Relaxed point defects in Ag3S2O7 (P-1)

Each is one defect in a periodic cell, named by the atoms that it adds and removes. Nearby atoms may have rearranged, and its site needn't be the most stable one. Unless it was free, the lattice is the bulk crystal's, which may come from another functional.

N in place of one O atom (Ag24NO55S16, atomic moments summing to 0.8 μB), loosely relaxed in HSE06:
96
Lattice="-0.9493 9.6877 6.2453 -8.2518 -5.9967 6.553 10.3136 3.1932 5.5856" pbc="T T T"
O -0.619 2.688 3.094
S -2.757 -1.475 3.51
O 0.44 -0.241 3.955
Ag 2.373 3.531 4.329
O 0.836 5.261 4.284
O -2.868 -2.6 4.388
O -1.978 -0.306 4.359
Ag 2.619 0.808 4.909
S -0.509 -0.418 5.027
Ag 4.708 2.611 5.505
O 3.22 6.213 5.618
O -0.446 -1.686 5.669
O -0.588 0.725 5.902
Ag -2.733 1.893 5.93
Ag 8.431 3.139 6.036
O 6.308 4.351 6.026
O -4.908 -4.17 6.485
Ag 1.004 2.452 6.462
O -1.151 3.623 6.481
O -1.288 6.037 6.68
O -4.981 -1.786 6.87
S 6.23 5.505 6.888
Ag 3.101 4.257 7.048
S -1.229 4.78 7.339
S -4.917 -3.088 7.446
Ag -4.318 3.524 7.512
Ag -8.004 -4.324 7.645
Ag 3.329 1.527 7.634
O 7.699 5.4 7.562
Ag -0.52 8.622 7.846
O 0.244 4.674 8.004
O 5.277 5.343 7.958
O 1.101 6.98 8.024
O -2.516 -0.974 8.059
Ag -4.066 0.78 8.066
N -3.433 -3.353 8.166
O 4.622 8.654 8.24
O 0.902 0.882 8.372
O -2.176 4.619 8.415
O -5.875 -3.305 8.514
S 8.448 6.55 8.461
O -2.87 7.988 8.614
O -6.469 0.176 8.825
O 6.325 2.405 8.849
S -2.625 -2.105 8.937
S 1.004 5.835 8.875
O 2.243 5.158 9.112
O 2.533 9.502 9.142
O -1.358 -2.701 9.256
O -1.167 1.736 9.317
S 3.778 8.838 9.383
S 0.072 1.055 9.528
O -5.235 4.513 9.523
O 7.61 6.703 9.613
O 3.905 -1.134 9.693
O 6.946 10.062 9.897
S -7.312 0.393 9.965
O 3.275 2.234 9.995
O 0.163 6.026 10.019
O -3.485 -1.861 10.072
O 3.69 7.695 10.238
O 4.523 10.009 10.258
O -0.016 -0.104 10.362
O -4.129 1.599 10.419
O 0.852 2.201 10.412
Ag 5.255 6.014 10.36
Ag 1.588 -1.767 10.49
Ag 9.059 11.169 10.728
O -6.549 1.568 10.818
Ag -2.183 5.454 10.817
Ag 5.483 3.281 10.928
S 5.975 9.926 10.958
S 2.326 2.069 11.07
Ag -2.093 2.742 11.359
S -5.081 1.466 11.498
O 2.369 0.799 11.708
O 6.034 8.689 11.654
O 5.877 11.109 11.777
O 2.27 3.211 11.948
Ag 0.131 4.39 11.939
O -5.147 2.639 12.33
Ag -7.371 3.73 12.297
O 1.762 6.117 12.409
Ag 3.903 4.922 12.489
O 1.591 8.537 12.574
O -2.075 0.767 12.784
Ag -3.63 4.512 13.007
S 1.67 7.287 13.245
Ag -1.375 6.116 13.505
O 3.129 7.206 13.925
O 3.959 9.523 13.985
Ag -1.34 3.366 14.051
O 0.279 1.719 14.19
O 0.714 7.133 14.319
S 3.845 8.375 14.831
O 1.767 4.261 15.291

N in place of one O atom (Ag24NO55S16, charge -1), relaxed in HSE06:
96
Lattice="-0.9493 9.6877 6.2453 -8.2518 -5.9967 6.553 10.3136 3.1932 5.5856" pbc="T T T"
O -0.642 2.644 3.184
S -2.747 -1.468 3.493
O 0.45 -0.262 3.95
Ag 2.414 3.506 4.211
O 0.821 5.253 4.305
O -2.867 -2.602 4.355
O -1.97 -0.308 4.358
Ag 2.632 0.801 4.867
S -0.502 -0.429 5.023
Ag 4.722 2.613 5.429
O 3.207 6.203 5.613
O -0.444 -1.693 5.667
O -0.572 0.719 5.891
Ag -2.726 1.861 5.974
Ag 8.465 3.181 6.059
O 6.327 4.321 6.056
Ag 1.016 2.469 6.373
O -4.951 -4.195 6.508
O -1.151 3.624 6.464
O -1.274 6.039 6.65
O -5.05 -1.8 6.851
S 6.236 5.474 6.915
Ag 3.095 4.244 6.975
S -1.229 4.785 7.318
S -4.878 -3.096 7.464
Ag -4.317 3.486 7.537
Ag 3.335 1.536 7.576
O 7.697 5.362 7.608
Ag -7.935 -4.255 7.664
Ag -0.475 8.662 7.836
O 0.237 4.672 7.993
O 5.267 5.315 7.97
O 1.102 6.975 7.979
N -3.414 -3.284 8.053
Ag -4.044 0.726 8.104
O -2.518 -0.932 8.155
O 0.87 0.91 8.346
O 4.665 8.594 8.268
O -2.185 4.639 8.387
O -5.9 -3.293 8.514
S 8.443 6.517 8.501
O -2.852 8.006 8.602
O -6.5 0.167 8.843
O 6.339 2.416 8.832
S 1.009 5.839 8.845
S -2.698 -2.15 8.93
O 2.25 5.165 9.073
O 2.572 9.453 9.143
O -1.419 -2.746 9.276
O -1.189 1.79 9.294
S 3.817 8.799 9.403
S 0.048 1.105 9.504
O -5.238 4.535 9.525
O 7.576 6.711 9.626
O 3.898 -1.092 9.662
O 6.981 10.04 9.904
S -7.333 0.385 9.988
O 3.266 2.239 9.962
O 0.183 6.049 9.996
O -3.513 -1.872 10.112
O 3.72 7.668 10.276
O 4.555 9.981 10.266
O -0.039 -0.038 10.357
O -4.153 1.634 10.45
O 0.842 2.264 10.365
Ag 5.257 5.943 10.383
Ag 1.555 -1.705 10.501
Ag 9.069 11.224 10.729
O -6.575 1.565 10.836
Ag -2.204 5.45 10.832
S 2.307 2.103 11.031
Ag 5.51 3.207 11.005
S 6.01 9.906 10.965
Ag -2.108 2.747 11.393
S -5.107 1.472 11.523
O 2.317 0.839 11.68
O 6.067 8.667 11.657
O 5.912 11.085 11.786
O 2.269 3.252 11.903
Ag 0.1 4.424 11.946
Ag -7.378 3.798 12.283
O -5.189 2.618 12.383
O 1.744 6.121 12.431
Ag 3.919 4.889 12.526
O 1.582 8.538 12.573
O -2.057 0.735 12.808
Ag -3.607 4.528 13.045
S 1.663 7.296 13.259
Ag -1.417 6.117 13.556
O 3.137 7.221 13.912
O 3.977 9.534 13.952
Ag -1.295 3.352 14.059
O 0.315 1.667 14.208
O 0.722 7.161 14.345
S 3.847 8.397 14.811
O 1.743 4.25 15.313

N in place of one O atom (Ag24NO55S16, charge +1), loosely relaxed in HSE06:
96
Lattice="-0.9493 9.6877 6.2453 -8.2518 -5.9967 6.553 10.3136 3.1932 5.5856" pbc="T T T"
O -0.584 2.602 2.967
S -2.741 -1.491 3.549
O 0.438 -0.28 4.057
O 0.724 5.199 4.151
O -2.858 -2.632 4.405
O -1.989 -0.328 4.423
Ag 2.35 3.688 4.641
Ag 2.522 0.87 4.893
S -0.53 -0.421 5.118
Ag 4.674 2.584 5.582
O 3.141 6.106 5.556
O -0.483 -1.664 5.804
Ag -2.747 1.97 5.896
O -0.623 0.747 5.96
Ag 8.381 3.032 5.994
O 6.25 4.317 6.011
O -1.121 3.614 6.476
Ag 0.987 2.412 6.619
O -4.895 -4.344 6.68
O -1.318 6.024 6.662
O -4.492 -1.898 6.935
S 6.201 5.455 6.898
Ag 3.155 4.174 7.305
S -1.235 4.771 7.327
Ag -8.163 -4.339 7.419
Ag -4.327 3.621 7.496
O 7.679 5.332 7.53
S -4.838 -3.252 7.574
Ag 3.333 1.4 7.639
N -3.308 -2.71 7.676
Ag -0.554 8.656 7.877
Ag -4.17 0.901 7.99
O 0.21 4.698 8.029
O 5.276 5.279 7.996
O 1.082 7.004 8.01
O 4.532 8.672 8.206
O -2.37 -0.564 8.444
O -2.214 4.597 8.377
S 8.493 6.49 8.369
O 1.098 0.728 8.499
O -5.734 -3.2 8.656
O -2.847 7.99 8.653
O -6.446 0.107 8.75
O 6.339 2.383 8.871
S 0.95 5.888 8.894
O 2.469 9.653 9.046
S -2.646 -1.821 9.053
O 2.173 5.206 9.196
O -1.528 -2.686 9.274
O -0.95 1.731 9.315
S 3.671 8.924 9.324
O 7.706 6.703 9.547
S 0.241 0.997 9.616
O -5.242 4.418 9.555
O 3.971 -1.152 9.805
S -7.348 0.334 9.843
O 6.885 10.133 9.806
O 0.073 6.114 10.005
O -3.645 -1.82 10.069
O 3.423 2.308 10.069
O 3.517 7.809 10.203
O 4.465 10.088 10.182
Ag 5.282 6.275 10.343
Ag 1.497 -1.95 10.371
O -4.169 1.526 10.397
O 0.067 -0.116 10.5
O 1.018 2.142 10.489
O -6.605 1.485 10.747
Ag 5.439 3.532 10.734
Ag -2.259 5.307 10.709
Ag 9.033 11.029 10.698
S 5.915 9.94 10.86
S 2.478 2.136 11.151
Ag -1.887 2.584 11.296
S -5.146 1.367 11.443
O 5.965 8.652 11.464
O 5.842 11.054 11.774
O 2.649 0.91 11.858
Ag 0.134 4.471 11.898
O 2.33 3.312 11.968
Ag -7.463 3.591 12.235
O -5.247 2.524 12.304
Ag 3.866 5.077 12.399
O 1.716 6.201 12.4
O 1.588 8.606 12.693
O -2.133 0.729 12.819
Ag -3.567 4.097 12.804
S 1.611 7.322 13.3
Ag -1.617 6.041 13.377
Ag -1.205 3.354 14.026
O 3.051 7.175 14.033
O 3.986 9.456 14.046
O 0.32 1.631 14.059
O 0.612 7.121 14.325
S 3.849 8.316 14.899
O 1.753 4.225 15.126
